Relaxed structures from a DFT study of these cases:
- a 2-atom Ag cluster on bare ZrN(100)
- a single Ag adatom on bare ZrN(100)
- a 3-atom Ag cluster on bare ZrN(100)
- a 4-atom Ag cluster on bare ZrN(100)
- a 5-atom Ag cluster on bare ZrN(100)
- a 6-atom Ag cluster on bare ZrN(100)

They can include metastable forms and reference structures, such as a clean host or a free molecule. Learned potentials proposed many of the starting structures, and made any amorphous part.

A slab (Ag4N52Zr52), relaxed in r2SCAN+rVV10 with the first 52 atoms held:
108
Lattice="11.6696 0 0 0 11.6696 0 0 0 25.4" pbc="T T F"
N 0 0 2
Zr 2.244 0.449 2
N 4.488 0.898 2
Zr 6.732 1.346 2
N 8.977 1.795 2
Zr 11.221 2.244 2
N 1.795 2.693 2
Zr 4.04 3.142 2
N 6.284 3.591 2
Zr 8.528 4.04 2
N 10.772 4.488 2
Zr 1.346 4.937 2
N 3.591 5.386 2
Zr 5.835 5.835 2
N 8.079 6.284 2
Zr 10.323 6.732 2
N 0.898 7.181 2
Zr 3.142 7.63 2
N 5.386 8.079 2
Zr 7.63 8.528 2
N 9.874 8.977 2
Zr 0.449 9.425 2
N 2.693 9.874 2
Zr 4.937 10.323 2
N 7.181 10.772 2
Zr 9.425 11.221 2
Zr 0 0 4.289
N 2.244 0.449 4.289
Zr 4.488 0.898 4.289
N 6.732 1.346 4.289
Zr 8.977 1.795 4.289
N 11.221 2.244 4.289
Zr 1.795 2.693 4.289
N 4.04 3.142 4.289
Zr 6.284 3.591 4.289
N 8.528 4.04 4.289
Zr 10.772 4.488 4.289
N 1.346 4.937 4.289
Zr 3.591 5.386 4.289
N 5.835 5.835 4.289
Zr 8.079 6.284 4.289
N 10.323 6.732 4.289
Zr 0.898 7.181 4.289
N 3.142 7.63 4.289
Zr 5.386 8.079 4.289
N 7.63 8.528 4.289
Zr 9.874 8.977 4.289
N 0.449 9.425 4.289
Zr 2.693 9.874 4.289
N 4.937 10.323 4.289
Zr 7.181 10.772 4.289
N 9.425 11.221 4.289
Zr 2.244 0.446 6.585
N 4.491 0.897 6.62
Zr 6.733 1.344 6.577
N 8.975 1.793 6.623
Zr 11.222 2.246 6.585
N 1.803 2.693 6.61
Zr 4.047 3.153 6.579
Zr 8.517 4.048 6.574
N 10.765 4.495 6.617
Zr 1.35 4.936 6.585
Zr 5.838 5.839 6.574
N 8.081 6.283 6.646
Zr 10.311 6.738 6.573
N 0.897 7.181 6.62
Zr 3.153 7.627 6.574
N 5.385 8.079 6.646
Zr 7.626 8.523 6.577
Zr 0.441 9.425 6.583
N 2.699 9.869 6.617
Zr 4.951 10.315 6.574
Zr 9.416 11.207 6.577
N 11.661 11.668 6.613
N 6.281 3.597 6.668
N 3.599 5.387 6.665
N 9.864 8.975 6.67
N 7.184 10.764 6.672
N 5.862 5.875 8.745
Zr 0.003 0.003 8.786
Zr 4.48 0.896 8.788
Zr 8.984 1.797 8.789
Zr 1.794 2.689 8.785
Zr 10.781 4.485 8.79
Zr 0.897 7.183 8.789
N 7.605 8.492 8.758
Zr 2.687 9.877 8.789
N 9.443 11.248 8.839
N 2.248 0.449 8.931
N 6.734 1.345 8.927
N 11.215 2.241 8.931
N 4.028 3.124 8.867
Zr 6.282 3.577 8.879
N 8.534 4.029 8.862
N 1.355 4.941 8.934
Zr 3.575 5.383 8.881
Zr 8.089 6.276 8.904
N 10.334 6.732 8.855
N 3.131 7.629 8.863
Zr 5.378 8.086 8.904
Zr 9.879 8.975 8.9
N 0.439 9.422 8.928
N 4.929 10.332 8.857
Zr 7.18 10.777 8.898
Ag 5.641 5.542 11.2
Ag 8.152 9.297 11.343
Ag 8.103 6.591 11.781
Ag 5.676 8.218 11.785

A slab (Ag4N52Zr52), relaxed in RPBE with the first 52 atoms held:
108
Lattice="11.6696 0 0 0 11.6696 0 0 0 25.4" pbc="T T F"
N 0 0 2
Zr 2.244 0.449 2
N 4.488 0.898 2
Zr 6.732 1.346 2
N 8.977 1.795 2
Zr 11.221 2.244 2
N 1.795 2.693 2
Zr 4.04 3.142 2
N 6.284 3.591 2
Zr 8.528 4.04 2
N 10.772 4.488 2
Zr 1.346 4.937 2
N 3.591 5.386 2
Zr 5.835 5.835 2
N 8.079 6.284 2
Zr 10.323 6.732 2
N 0.898 7.181 2
Zr 3.142 7.63 2
N 5.386 8.079 2
Zr 7.63 8.528 2
N 9.874 8.977 2
Zr 0.449 9.425 2
N 2.693 9.874 2
Zr 4.937 10.323 2
N 7.181 10.772 2
Zr 9.425 11.221 2
Zr 0 0 4.289
N 2.244 0.449 4.289
Zr 4.488 0.898 4.289
N 6.732 1.346 4.289
Zr 8.977 1.795 4.289
N 11.221 2.244 4.289
Zr 1.795 2.693 4.289
N 4.04 3.142 4.289
Zr 6.284 3.591 4.289
N 8.528 4.04 4.289
Zr 10.772 4.488 4.289
N 1.346 4.937 4.289
Zr 3.591 5.386 4.289
N 5.835 5.835 4.289
Zr 8.079 6.284 4.289
N 10.323 6.732 4.289
Zr 0.898 7.181 4.289
N 3.142 7.63 4.289
Zr 5.386 8.079 4.289
N 7.63 8.528 4.289
Zr 9.874 8.977 4.289
N 0.449 9.425 4.289
Zr 2.693 9.874 4.289
N 4.937 10.323 4.289
Zr 7.181 10.772 4.289
N 9.425 11.221 4.289
Zr 2.244 0.449 6.624
Zr 6.722 1.343 6.622
N 8.981 1.795 6.647
Zr 11.238 2.234 6.62
Zr 4.03 3.127 6.617
N 6.278 3.588 6.641
Zr 8.53 4.037 6.622
N 10.776 4.481 6.647
Zr 1.351 4.926 6.622
N 3.59 5.383 6.641
Zr 5.833 5.834 6.622
N 8.079 6.284 6.635
Zr 10.325 6.733 6.622
N 0.898 7.184 6.641
Zr 3.138 7.642 6.622
N 5.382 8.086 6.647
Zr 7.627 8.531 6.622
N 9.88 8.979 6.641
Zr 0.458 9.44 6.617
Zr 4.92 10.333 6.62
N 7.177 10.773 6.646
Zr 9.436 11.224 6.622
N 0.006 0 6.691
N 4.482 0.897 6.691
N 1.798 2.687 6.691
N 2.691 9.881 6.691
Zr 8.968 1.795 8.843
Zr 6.288 3.597 8.839
Zr 10.77 4.497 8.845
Zr 3.591 5.391 8.837
Zr 8.079 6.284 8.836
Zr 0.897 7.176 8.837
Zr 5.388 8.071 8.845
Zr 9.87 8.97 8.839
Zr 7.19 10.772 8.843
N 2.244 0.449 8.854
N 11.202 2.256 8.914
N 4.054 3.164 8.919
N 0.435 9.403 8.919
N 4.956 10.311 8.914
Zr 4.493 0.909 8.969
N 6.734 1.349 8.99
Zr 1.805 2.7 8.97
N 8.532 4.039 9.003
N 1.349 4.938 8.988
N 5.835 5.835 9.004
N 10.323 6.733 9.004
N 3.139 7.63 8.988
N 7.626 8.528 9.003
Zr 2.683 9.867 8.97
N 9.424 11.218 8.99
Zr 11.665 11.659 8.969
Ag 0.345 1.724 11.673
Ag 3.134 1.773 11.745
Ag 1.355 10.794 11.745
Ag 4.143 10.843 11.673

A slab (Ag4N52Zr52), relaxed in PBEsol with the first 52 atoms held:
108
Lattice="11.6696 0 0 0 11.6696 0 0 0 25.4" pbc="T T F"
N 0 0 2
Zr 2.244 0.449 2
N 4.488 0.898 2
Zr 6.732 1.346 2
N 8.977 1.795 2
Zr 11.221 2.244 2
N 1.795 2.693 2
Zr 4.04 3.142 2
N 6.284 3.591 2
Zr 8.528 4.04 2
N 10.772 4.488 2
Zr 1.346 4.937 2
N 3.591 5.386 2
Zr 5.835 5.835 2
N 8.079 6.284 2
Zr 10.323 6.732 2
N 0.898 7.181 2
Zr 3.142 7.63 2
N 5.386 8.079 2
Zr 7.63 8.528 2
N 9.874 8.977 2
Zr 0.449 9.425 2
N 2.693 9.874 2
Zr 4.937 10.323 2
N 7.181 10.772 2
Zr 9.425 11.221 2
Zr 0 0 4.289
N 2.244 0.449 4.289
Zr 4.488 0.898 4.289
N 6.732 1.346 4.289
Zr 8.977 1.795 4.289
N 11.221 2.244 4.289
Zr 1.795 2.693 4.289
N 4.04 3.142 4.289
Zr 6.284 3.591 4.289
N 8.528 4.04 4.289
Zr 10.772 4.488 4.289
N 1.346 4.937 4.289
Zr 3.591 5.386 4.289
N 5.835 5.835 4.289
Zr 8.079 6.284 4.289
N 10.323 6.732 4.289
Zr 0.898 7.181 4.289
N 3.142 7.63 4.289
Zr 5.386 8.079 4.289
N 7.63 8.528 4.289
Zr 9.874 8.977 4.289
N 0.449 9.425 4.289
Zr 2.693 9.874 4.289
N 4.937 10.323 4.289
Zr 7.181 10.772 4.289
N 9.425 11.221 4.289
N 0.005 0 6.623
Zr 2.244 0.449 6.556
N 4.483 0.897 6.623
Zr 6.723 1.343 6.557
N 8.981 1.795 6.591
Zr 11.238 2.234 6.561
N 1.798 2.687 6.623
Zr 4.031 3.128 6.554
N 6.279 3.588 6.583
Zr 8.531 4.038 6.558
N 10.777 4.481 6.591
Zr 1.351 4.926 6.556
N 3.591 5.384 6.584
Zr 5.835 5.835 6.558
N 8.079 6.284 6.577
Zr 10.323 6.732 6.558
N 0.897 7.183 6.584
Zr 3.138 7.641 6.556
N 5.381 8.086 6.591
Zr 7.627 8.529 6.558
N 9.879 8.979 6.583
Zr 0.457 9.44 6.554
N 2.69 9.88 6.623
Zr 4.919 10.333 6.561
N 7.177 10.773 6.591
Zr 9.435 11.224 6.557
N 2.244 0.449 8.732
Zr 8.968 1.795 8.743
Zr 6.289 3.6 8.736
Zr 10.77 4.498 8.745
Zr 3.593 5.391 8.735
Zr 8.079 6.284 8.733
Zr 0.895 7.176 8.735
Zr 5.388 8.069 8.745
Zr 9.868 8.967 8.736
Zr 7.19 10.772 8.743
Zr 4.496 0.918 8.841
N 11.197 2.261 8.823
Zr 1.812 2.706 8.842
N 4.059 3.171 8.815
N 0.43 9.396 8.815
Zr 2.677 9.861 8.842
N 4.961 10.307 8.822
Zr 11.662 11.649 8.841
N 6.737 1.351 8.868
N 8.533 4.039 8.88
N 1.35 4.941 8.865
N 5.836 5.836 8.882
N 10.322 6.731 8.882
N 3.138 7.627 8.865
N 7.625 8.528 8.88
N 9.421 11.216 8.868
Ag 0.352 1.715 11.289
Ag 4.136 10.853 11.289
Ag 3.048 1.651 11.441
Ag 1.44 10.917 11.44

A slab (Ag5N52Zr52), relaxed in r2SCAN+rVV10 with the first 52 atoms held:
109
Lattice="11.6696 0 0 0 11.6696 0 0 0 25.4" pbc="T T F"
N 0 0 2
Zr 2.244 0.449 2
N 4.488 0.898 2
Zr 6.732 1.346 2
N 8.977 1.795 2
Zr 11.221 2.244 2
N 1.795 2.693 2
Zr 4.04 3.142 2
N 6.284 3.591 2
Zr 8.528 4.04 2
N 10.772 4.488 2
Zr 1.346 4.937 2
N 3.591 5.386 2
Zr 5.835 5.835 2
N 8.079 6.284 2
Zr 10.323 6.732 2
N 0.898 7.181 2
Zr 3.142 7.63 2
N 5.386 8.079 2
Zr 7.63 8.528 2
N 9.874 8.977 2
Zr 0.449 9.425 2
N 2.693 9.874 2
Zr 4.937 10.323 2
N 7.181 10.772 2
Zr 9.425 11.221 2
Zr 0 0 4.289
N 2.244 0.449 4.289
Zr 4.488 0.898 4.289
N 6.732 1.346 4.289
Zr 8.977 1.795 4.289
N 11.221 2.244 4.289
Zr 1.795 2.693 4.289
N 4.04 3.142 4.289
Zr 6.284 3.591 4.289
N 8.528 4.04 4.289
Zr 10.772 4.488 4.289
N 1.346 4.937 4.289
Zr 3.591 5.386 4.289
N 5.835 5.835 4.289
Zr 8.079 6.284 4.289
N 10.323 6.732 4.289
Zr 0.898 7.181 4.289
N 3.142 7.63 4.289
Zr 5.386 8.079 4.289
N 7.63 8.528 4.289
Zr 9.874 8.977 4.289
N 0.449 9.425 4.289
Zr 2.693 9.874 4.289
N 4.937 10.323 4.289
Zr 7.181 10.772 4.289
N 9.425 11.221 4.289
Zr 2.234 0.442 6.581
N 4.493 0.893 6.615
Zr 6.748 1.336 6.569
Zr 11.209 2.229 6.578
N 1.785 2.688 6.621
Zr 4.036 3.136 6.582
N 6.284 3.591 6.625
Zr 8.53 4.038 6.583
N 10.767 4.485 6.626
Zr 1.338 4.937 6.583
N 3.595 5.385 6.617
Zr 5.843 5.849 6.567
Zr 10.309 6.741 6.583
N 0.894 7.187 6.614
Zr 3.152 7.633 6.585
Zr 7.636 8.538 6.573
Zr 0.438 9.431 6.573
N 2.694 9.872 6.619
Zr 4.953 10.318 6.582
Zr 9.427 11.222 6.574
N 8.976 1.793 6.667
N 8.074 6.289 6.66
N 5.396 8.079 6.66
N 9.874 8.982 6.663
N 7.189 10.774 6.662
N 11.665 11.666 6.667
N 9.429 11.227 8.748
Zr 4.483 0.896 8.785
N 6.71 1.364 8.835
N 11.233 2.266 8.827
Zr 1.798 2.691 8.795
Zr 6.276 3.587 8.791
Zr 10.766 4.497 8.8
Zr 3.581 5.383 8.787
N 5.812 5.801 8.805
Zr 0.902 7.177 8.786
N 7.639 8.54 8.776
N 0.478 9.412 8.838
Zr 2.701 9.868 8.79
N 2.242 0.442 8.911
Zr 8.965 1.797 8.914
N 4.038 3.139 8.927
N 8.518 4.041 8.911
N 1.34 4.931 8.928
Zr 8.071 6.287 8.881
N 10.319 6.738 8.912
N 3.146 7.626 8.923
Zr 5.391 8.075 8.891
Zr 9.892 8.975 8.91
N 4.944 10.322 8.906
Zr 7.177 10.789 8.91
Zr 0.007 11.655 8.918
Ag 10.633 1.354 11.431
Ag 7.991 9.113 11.376
Ag 8.15 0.192 11.512
Ag 6.494 6.884 11.46
Ag 10.475 10.288 11.507

A slab (Ag5N52Zr52), relaxed in r2SCAN+rVV10 with the first 52 atoms held:
109
Lattice="11.6696 0 0 0 11.6696 0 0 0 25.4" pbc="T T F"
N 0 0 2
Zr 2.244 0.449 2
N 4.488 0.898 2
Zr 6.732 1.346 2
N 8.977 1.795 2
Zr 11.221 2.244 2
N 1.795 2.693 2
Zr 4.04 3.142 2
N 6.284 3.591 2
Zr 8.528 4.04 2
N 10.772 4.488 2
Zr 1.346 4.937 2
N 3.591 5.386 2
Zr 5.835 5.835 2
N 8.079 6.284 2
Zr 10.323 6.732 2
N 0.898 7.181 2
Zr 3.142 7.63 2
N 5.386 8.079 2
Zr 7.63 8.528 2
N 9.874 8.977 2
Zr 0.449 9.425 2
N 2.693 9.874 2
Zr 4.937 10.323 2
N 7.181 10.772 2
Zr 9.425 11.221 2
Zr 0 0 4.289
N 2.244 0.449 4.289
Zr 4.488 0.898 4.289
N 6.732 1.346 4.289
Zr 8.977 1.795 4.289
N 11.221 2.244 4.289
Zr 1.795 2.693 4.289
N 4.04 3.142 4.289
Zr 6.284 3.591 4.289
N 8.528 4.04 4.289
Zr 10.772 4.488 4.289
N 1.346 4.937 4.289
Zr 3.591 5.386 4.289
N 5.835 5.835 4.289
Zr 8.079 6.284 4.289
N 10.323 6.732 4.289
Zr 0.898 7.181 4.289
N 3.142 7.63 4.289
Zr 5.386 8.079 4.289
N 7.63 8.528 4.289
Zr 9.874 8.977 4.289
N 0.449 9.425 4.289
Zr 2.693 9.874 4.289
N 4.937 10.323 4.289
Zr 7.181 10.772 4.289
N 9.425 11.221 4.289
N 11.661 0.004 6.617
Zr 2.247 0.449 6.581
N 4.498 0.9 6.639
Zr 6.745 1.351 6.575
Zr 11.208 2.252 6.572
N 1.795 2.691 6.616
Zr 4.054 3.145 6.58
Zr 8.526 4.039 6.573
Zr 1.337 4.933 6.582
N 3.596 5.386 6.615
Zr 5.85 5.828 6.573
Zr 10.31 6.716 6.578
N 0.887 7.176 6.619
Zr 3.142 7.628 6.586
N 5.389 8.078 6.629
Zr 7.631 8.531 6.582
N 9.87 8.972 6.636
Zr 0.442 9.422 6.582
N 2.7 9.874 6.609
Zr 4.954 10.33 6.573
N 7.18 10.775 6.643
Zr 9.407 11.225 6.578
N 8.977 1.8 6.66
N 6.29 3.591 6.661
N 10.766 4.486 6.668
N 8.078 6.282 6.669
N 8.529 4.043 8.748
Zr 4.483 0.888 8.819
N 6.721 1.347 8.802
N 11.251 2.228 8.831
Zr 1.801 2.691 8.786
Zr 3.589 5.389 8.786
N 5.817 5.854 8.842
N 10.34 6.751 8.825
Zr 0.905 7.181 8.791
Zr 5.38 8.089 8.802
Zr 9.869 8.981 8.808
Zr 2.686 9.872 8.778
N 4.915 10.323 8.848
Zr 0.009 11.664 8.784
N 2.248 0.447 8.928
Zr 9.002 1.792 8.904
N 4.044 3.144 8.904
Zr 6.275 3.594 8.911
Zr 10.775 4.476 8.921
N 1.343 4.932 8.913
Zr 8.06 6.279 8.915
N 3.142 7.631 8.93
N 7.631 8.516 8.883
N 0.442 9.418 8.927
Zr 7.179 10.776 8.912
N 9.435 11.222 8.882
Ag 7.243 1.752 11.358
Ag 9.627 5.85 11.444
Ag 9.671 3.1 11.508
Ag 7.248 4.501 11.523
Ag 6.753 10.791 11.729

A slab (Ag5N52Zr52), relaxed in r2SCAN+rVV10 with the first 52 atoms held:
109
Lattice="11.6696 0 0 0 11.6696 0 0 0 25.4" pbc="T T F"
N 0 0 2
Zr 2.244 0.449 2
N 4.488 0.898 2
Zr 6.732 1.346 2
N 8.977 1.795 2
Zr 11.221 2.244 2
N 1.795 2.693 2
Zr 4.04 3.142 2
N 6.284 3.591 2
Zr 8.528 4.04 2
N 10.772 4.488 2
Zr 1.346 4.937 2
N 3.591 5.386 2
Zr 5.835 5.835 2
N 8.079 6.284 2
Zr 10.323 6.732 2
N 0.898 7.181 2
Zr 3.142 7.63 2
N 5.386 8.079 2
Zr 7.63 8.528 2
N 9.874 8.977 2
Zr 0.449 9.425 2
N 2.693 9.874 2
Zr 4.937 10.323 2
N 7.181 10.772 2
Zr 9.425 11.221 2
Zr 0 0 4.289
N 2.244 0.449 4.289
Zr 4.488 0.898 4.289
N 6.732 1.346 4.289
Zr 8.977 1.795 4.289
N 11.221 2.244 4.289
Zr 1.795 2.693 4.289
N 4.04 3.142 4.289
Zr 6.284 3.591 4.289
N 8.528 4.04 4.289
Zr 10.772 4.488 4.289
N 1.346 4.937 4.289
Zr 3.591 5.386 4.289
N 5.835 5.835 4.289
Zr 8.079 6.284 4.289
N 10.323 6.732 4.289
Zr 0.898 7.181 4.289
N 3.142 7.63 4.289
Zr 5.386 8.079 4.289
N 7.63 8.528 4.289
Zr 9.874 8.977 4.289
N 0.449 9.425 4.289
Zr 2.693 9.874 4.289
N 4.937 10.323 4.289
Zr 7.181 10.772 4.289
N 9.425 11.221 4.289
N 0 0 6.643
Zr 2.247 0.449 6.569
N 4.486 0.896 6.64
Zr 6.734 1.348 6.578
N 8.979 1.793 6.65
Zr 11.221 2.247 6.569
N 1.793 2.691 6.65
Zr 4.037 3.143 6.584
N 6.283 3.588 6.609
Zr 8.527 4.037 6.584
N 10.774 4.486 6.64
Zr 1.347 4.935 6.579
N 3.588 5.387 6.609
Zr 5.835 5.835 6.587
N 8.081 6.283 6.609
Zr 10.322 6.734 6.578
N 0.896 7.184 6.64
Zr 3.143 7.633 6.584
N 5.387 8.081 6.609
Zr 7.632 8.527 6.584
Zr 0.449 9.423 6.569
N 2.691 9.876 6.65
Zr 4.935 10.322 6.579
N 7.184 10.774 6.64
Zr 9.422 11.221 6.569
N 9.876 8.979 6.65
Zr 0.001 0.001 8.838
N 2.251 0.451 8.784
Zr 4.502 0.904 8.825
N 11.217 2.251 8.784
Zr 6.278 3.598 8.786
Zr 10.766 4.502 8.825
Zr 3.598 5.391 8.786
Zr 8.072 6.278 8.786
Zr 0.904 7.167 8.825
Zr 5.391 8.072 8.786
N 0.452 9.417 8.785
Zr 7.167 10.766 8.825
N 9.417 11.217 8.785
N 6.727 1.349 8.91
Zr 8.955 1.81 8.868
Zr 1.81 2.715 8.869
N 4.04 3.146 8.911
N 8.524 4.04 8.912
N 1.349 4.942 8.91
N 5.835 5.835 8.935
N 10.321 6.728 8.911
N 3.146 7.629 8.911
N 7.629 8.524 8.911
Zr 9.861 8.956 8.868
Zr 2.715 9.861 8.868
N 4.942 10.321 8.911
Ag 2.004 0.406 11.169
Ag 11.271 2.005 11.168
Ag 0.405 9.673 11.169
Ag 9.672 11.272 11.168
Ag 0.003 0.004 12.899

A slab (Ag5N52Zr52), relaxed in RPBE with the first 52 atoms held:
109
Lattice="11.6696 0 0 0 11.6696 0 0 0 25.4" pbc="T T F"
N 0 0 2
Zr 2.244 0.449 2
N 4.488 0.898 2
Zr 6.732 1.346 2
N 8.977 1.795 2
Zr 11.221 2.244 2
N 1.795 2.693 2
Zr 4.04 3.142 2
N 6.284 3.591 2
Zr 8.528 4.04 2
N 10.772 4.488 2
Zr 1.346 4.937 2
N 3.591 5.386 2
Zr 5.835 5.835 2
N 8.079 6.284 2
Zr 10.323 6.732 2
N 0.898 7.181 2
Zr 3.142 7.63 2
N 5.386 8.079 2
Zr 7.63 8.528 2
N 9.874 8.977 2
Zr 0.449 9.425 2
N 2.693 9.874 2
Zr 4.937 10.323 2
N 7.181 10.772 2
Zr 9.425 11.221 2
Zr 0 0 4.289
N 2.244 0.449 4.289
Zr 4.488 0.898 4.289
N 6.732 1.346 4.289
Zr 8.977 1.795 4.289
N 11.221 2.244 4.289
Zr 1.795 2.693 4.289
N 4.04 3.142 4.289
Zr 6.284 3.591 4.289
N 8.528 4.04 4.289
Zr 10.772 4.488 4.289
N 1.346 4.937 4.289
Zr 3.591 5.386 4.289
N 5.835 5.835 4.289
Zr 8.079 6.284 4.289
N 10.323 6.732 4.289
Zr 0.898 7.181 4.289
N 3.142 7.63 4.289
Zr 5.386 8.079 4.289
N 7.63 8.528 4.289
Zr 9.874 8.977 4.289
N 0.449 9.425 4.289
Zr 2.693 9.874 4.289
N 4.937 10.323 4.289
Zr 7.181 10.772 4.289
N 9.425 11.221 4.289
Zr 2.234 0.442 6.623
N 4.492 0.893 6.641
Zr 6.747 1.335 6.612
Zr 11.21 2.231 6.616
N 1.786 2.689 6.647
Zr 4.037 3.136 6.622
N 6.284 3.589 6.648
Zr 8.53 4.036 6.626
N 10.768 4.486 6.648
Zr 1.34 4.938 6.622
N 3.594 5.386 6.643
Zr 5.84 5.847 6.603
Zr 10.311 6.743 6.624
N 0.895 7.188 6.642
Zr 3.151 7.634 6.627
Zr 7.634 8.537 6.614
Zr 0.438 9.432 6.616
N 2.693 9.873 6.645
Zr 4.952 10.318 6.626
Zr 9.427 11.221 6.62
N 8.977 1.791 6.704
N 8.075 6.288 6.687
N 5.394 8.078 6.686
N 9.873 8.983 6.694
N 7.189 10.772 6.695
N 11.664 11.668 6.702
Zr 4.481 0.896 8.838
Zr 1.799 2.694 8.847
Zr 6.276 3.584 8.839
Zr 10.768 4.502 8.847
Zr 3.581 5.382 8.839
Zr 0.903 7.178 8.84
Zr 2.703 9.87 8.844
N 9.431 11.224 8.833
N 6.712 1.363 8.91
N 11.231 2.268 8.891
N 5.817 5.801 8.869
Zr 8.065 6.283 8.928
N 7.636 8.532 8.851
N 0.476 9.416 8.916
N 2.241 0.445 8.996
Zr 8.976 1.796 8.98
N 4.039 3.14 9.003
N 8.52 4.037 9
N 1.341 4.932 9.004
N 10.319 6.737 8.992
N 3.143 7.626 9
Zr 5.388 8.07 8.95
Zr 9.887 8.972 8.972
N 4.945 10.323 8.995
Zr 7.174 10.784 8.973
Zr 0.005 11.661 8.983
Ag 7.933 9.032 11.592
Ag 8.045 0.169 11.699
Ag 10.644 1.269 11.702
Ag 6.32 6.808 11.695
Ag 10.512 10.125 11.72

A slab (Ag5N52Zr52), relaxed in PBEsol with the first 52 atoms held:
109
Lattice="11.6696 0 0 0 11.6696 0 0 0 25.4" pbc="T T F"
N 0 0 2
Zr 2.244 0.449 2
N 4.488 0.898 2
Zr 6.732 1.346 2
N 8.977 1.795 2
Zr 11.221 2.244 2
N 1.795 2.693 2
Zr 4.04 3.142 2
N 6.284 3.591 2
Zr 8.528 4.04 2
N 10.772 4.488 2
Zr 1.346 4.937 2
N 3.591 5.386 2
Zr 5.835 5.835 2
N 8.079 6.284 2
Zr 10.323 6.732 2
N 0.898 7.181 2
Zr 3.142 7.63 2
N 5.386 8.079 2
Zr 7.63 8.528 2
N 9.874 8.977 2
Zr 0.449 9.425 2
N 2.693 9.874 2
Zr 4.937 10.323 2
N 7.181 10.772 2
Zr 9.425 11.221 2
Zr 0 0 4.289
N 2.244 0.449 4.289
Zr 4.488 0.898 4.289
N 6.732 1.346 4.289
Zr 8.977 1.795 4.289
N 11.221 2.244 4.289
Zr 1.795 2.693 4.289
N 4.04 3.142 4.289
Zr 6.284 3.591 4.289
N 8.528 4.04 4.289
Zr 10.772 4.488 4.289
N 1.346 4.937 4.289
Zr 3.591 5.386 4.289
N 5.835 5.835 4.289
Zr 8.079 6.284 4.289
N 10.323 6.732 4.289
Zr 0.898 7.181 4.289
N 3.142 7.63 4.289
Zr 5.386 8.079 4.289
N 7.63 8.528 4.289
Zr 9.874 8.977 4.289
N 0.449 9.425 4.289
Zr 2.693 9.874 4.289
N 4.937 10.323 4.289
Zr 7.181 10.772 4.289
N 9.425 11.221 4.289
Zr 5.843 5.848 6.547
Zr 7.635 8.536 6.55
Zr 2.234 0.442 6.559
N 4.492 0.894 6.583
Zr 6.747 1.338 6.55
N 8.977 1.792 6.634
Zr 11.21 2.23 6.558
N 1.787 2.689 6.59
Zr 4.036 3.138 6.558
N 6.284 3.591 6.592
Zr 8.529 4.039 6.563
N 10.768 4.485 6.593
Zr 1.339 4.936 6.558
N 3.594 5.385 6.588
N 8.075 6.289 6.625
Zr 10.31 6.74 6.561
N 0.895 7.186 6.584
Zr 3.152 7.633 6.562
N 5.395 8.079 6.625
N 9.873 8.982 6.627
Zr 0.439 9.431 6.552
N 2.694 9.872 6.586
Zr 4.951 10.318 6.56
N 7.189 10.773 6.626
Zr 9.427 11.221 6.552
N 11.664 11.666 6.633
Zr 4.485 0.896 8.735
Zr 1.797 2.69 8.745
Zr 6.277 3.587 8.741
Zr 10.766 4.496 8.748
Zr 3.583 5.383 8.739
Zr 0.901 7.18 8.737
N 7.636 8.538 8.743
Zr 2.701 9.869 8.74
N 9.432 11.225 8.715
N 6.706 1.368 8.81
N 11.238 2.273 8.802
N 5.806 5.796 8.777
Zr 8.074 6.288 8.828
Zr 5.39 8.078 8.833
Zr 9.891 8.973 8.848
N 0.483 9.41 8.811
Zr 7.173 10.786 8.847
N 2.244 0.444 8.871
Zr 8.964 1.795 8.854
N 4.037 3.141 8.88
N 8.52 4.04 8.873
N 1.342 4.931 8.88
N 10.323 6.733 8.869
N 3.144 7.625 8.879
N 4.94 10.323 8.869
Zr 0.007 11.652 8.857
Ag 10.616 1.296 11.344
Ag 7.988 9.053 11.254
Ag 8.159 0.116 11.424
Ag 6.487 6.852 11.363
Ag 10.454 10.244 11.434
